Relaxed structures: Ni3Sn4 with Fe on 3 of 9 Ni sites

The cell and atoms relaxed within their starting symmetry. The learned potential PET-MAD chose the sites of any additives.

The crystal (Fe3Ni6Sn12), relaxed in r2SCAN:
21
Lattice="6.6646 -0.0328 -0.0129 1.6034 7.0476 0.0051 2.4869 1.7974 8.1419" pbc="T T T"
Ni 8.23 6.964 0.007
Ni 0.864 2.492 0.795
Sn 5.308 4.049 0.851
Sn 2.336 0.312 1.112
Sn 1.765 4.969 1.652
Sn 5.468 1.183 1.89
Ni 3.266 2.785 1.885
Ni 4.134 5.284 2.699
Sn 7.871 2.319 3.481
Ni 5.028 7.774 3.521
Sn 6.482 5.53 3.759
Sn 4.245 3.241 4.327
Sn 2.976 6.491 4.549
Fe 7.398 8.038 4.687
Ni 6.63 3.516 5.41
Fe 7.6 6.108 6.207
Sn 5.26 7.635 6.238
Sn 9.011 3.753 6.5
Sn 6.739 1.594 7.137
Sn 5.44 4.755 7.336
Fe 9.765 6.342 7.288
